Relaxed surfaces of Ba4Si2Te5Se3 (P1)

Miller indices refer to the conventional cell with roughly a = 7.3 Å, b = 7.5 Å, c = 9.3 Å, alpha = 108.3°, beta = 90.0°, gamma = 89.9°. A slab's termination, or an adsorbate's site, needn't be the most stable one. Unless it was free, the lattice is the bulk crystal's, which may come from another functional.

A (01-1) slab (8 Ba, 6 Se, 4 Si and 10 Te atoms), relaxed in r2SCAN+rVV10 with the first 14 atoms held:
28
Lattice="7.2756 0 0 0.0102 9.9406 0 0 0 26.8798" pbc="T T F"
Si 0.083 0.551 10.754
Te 0.054 2.96 11.446
Ba 0.016 6.635 11.438
Se 1.889 9.485 11.702
Se 5.561 9.483 11.708
Te 3.708 5.764 12.034
Ba 3.752 2.273 12.351
Ba 0.015 0.259 14.529
Te 0.082 6.753 14.928
Te 1.808 3.151 15.145
Se 5.54 3.021 15.259
Te 3.707 9.559 15.436
Ba 3.803 5.94 15.582
Si 3.751 2.014 16.21
Ba 7.205 3.499 8.141
Te 0.056 0.082 8.285
Te 1.805 6.364 8.437
Se 5.568 6.251 8.701
Te 3.667 2.806 8.829
Ba 3.799 9.103 9.03
Si 3.732 5.244 9.531
Si 0.094 7.263 17.43
Ba 7.277 3.484 18.007
Te 0.088 9.701 18.1
Se 1.919 6.243 18.291
Se 5.538 6.276 18.332
Te 3.719 2.472 18.685
Ba 3.705 8.964 18.746

A (101) slab (8 Ba, 6 Se, 4 Si and 10 Te atoms), relaxed in r2SCAN+rVV10 with the first 12 atoms held:
28
Lattice="7.3646 0 0 -3.037 11.5399 0 0 0 25.065" pbc="T T F"
Te 0.15 5.69 10.448
Ba 2.818 0.424 10.908
Se 2.074 9.33 11.068
Se 3.422 3.731 11.186
Ba 4.424 6.991 11.426
Te 6.751 1.27 11.524
Te -1.331 9.531 13.541
Ba 1.095 3.686 13.614
Te 1.916 7.04 13.773
Se 3.43 1.411 14.031
Ba 2.62 10.399 14.196
Te 5.343 5.067 14.618
Te 5.017 0.03 7.98
Te 1.605 2.56 7.968
Ba 1.135 8.218 8.301
Se 3.467 6.009 8.37
Ba 5.611 3.308 8.755
Te -1.988 9.553 9.114
Si 2.153 4.463 9.427
Si 3.381 10.841 9.923
Si -0.91 11.426 15.171
Si 3.327 6.229 15.7
Te 0.163 1.176 16.057
Ba -0.207 7.548 16.403
Se 2.011 4.684 16.733
Ba 4.327 2.456 16.796
Se 0.447 10.73 16.848
Te 3.795 8.175 17.15

A (10-1) slab (8 Ba, 6 Se, 4 Si and 10 Te atoms), relaxed in r2SCAN+rVV10 with the first 12 atoms held:
28
Lattice="7.3646 0 0 -3.0296 11.5242 0 0 0 25.1578" pbc="T T F"
Te 1.011 2.783 10.463
Ba -1.707 8.043 10.805
Se 3.425 10.674 11.071
Se 5.111 4.762 11.213
Te 1.706 7.224 11.522
Ba 4.129 1.518 11.609
Te -0.609 10.503 13.549
Ba 0.097 4.635 13.576
Se 6.463 1.462 13.922
Te 4.953 6.943 14.007
Ba 2.822 9.728 14.251
Te 3.187 3.412 14.65
Te -0.484 5.997 7.993
Te 4.947 2.399 8.205
Se 3.446 8.467 8.224
Ba 0.096 0.117 8.297
Ba 2.861 5.299 8.782
Te 0.143 10.448 9.129
Si -0.981 4.054 9.439
Si 2.127 9.156 9.937
Si -0.962 8.61 15.231
Si 5.197 2.213 15.682
Te 1.015 7.284 16.033
Ba 1.298 0.932 16.336
Se -0.856 3.76 16.718
Se -2.306 9.297 16.927
Ba 4.176 6.004 16.976
Te 4.684 0.292 17.146

A (100) slab (8 Ba, 6 Se, 4 Si and 10 Te atoms), relaxed in r2SCAN+rVV10 with the first 12 atoms held:
28
Lattice="7.3646 0 0 -3.0333 8.9473 0 0 0 30.4294" pbc="T T F"
Ba 0.097 0.052 13.384
Te 1.706 3.356 13.425
Ba 5.657 4.444 13.386
Te 0.154 7.372 13.445
Si 2.133 5.826 13.457
Te 4.953 1.57 15.176
Se 3.425 6.317 15.254
Te 1.015 0.571 17.076
Si 6.407 2.127 17.119
Ba 2.822 3.575 17.123
Te -0.609 4.62 17.068
Ba 1.099 7.814 17.167
Te 4.914 1.544 7.796
Si 6.344 2.112 9.723
Te -0.528 4.596 9.827
Te 0.947 0.538 9.938
Ba 2.829 3.43 9.993
Ba 0.992 7.958 10.053
Se 5.115 1.674 11.623
Se 3.404 6.312 11.609
Se 3.464 6.299 18.819
Se 5.136 1.645 18.961
Ba 5.711 4.549 20.515
Ba -2.846 8.916 20.462
Te 0.282 7.427 20.645
Te 1.73 3.403 20.68
Si 2.272 5.874 20.75
Se 3.67 6.402 22.409
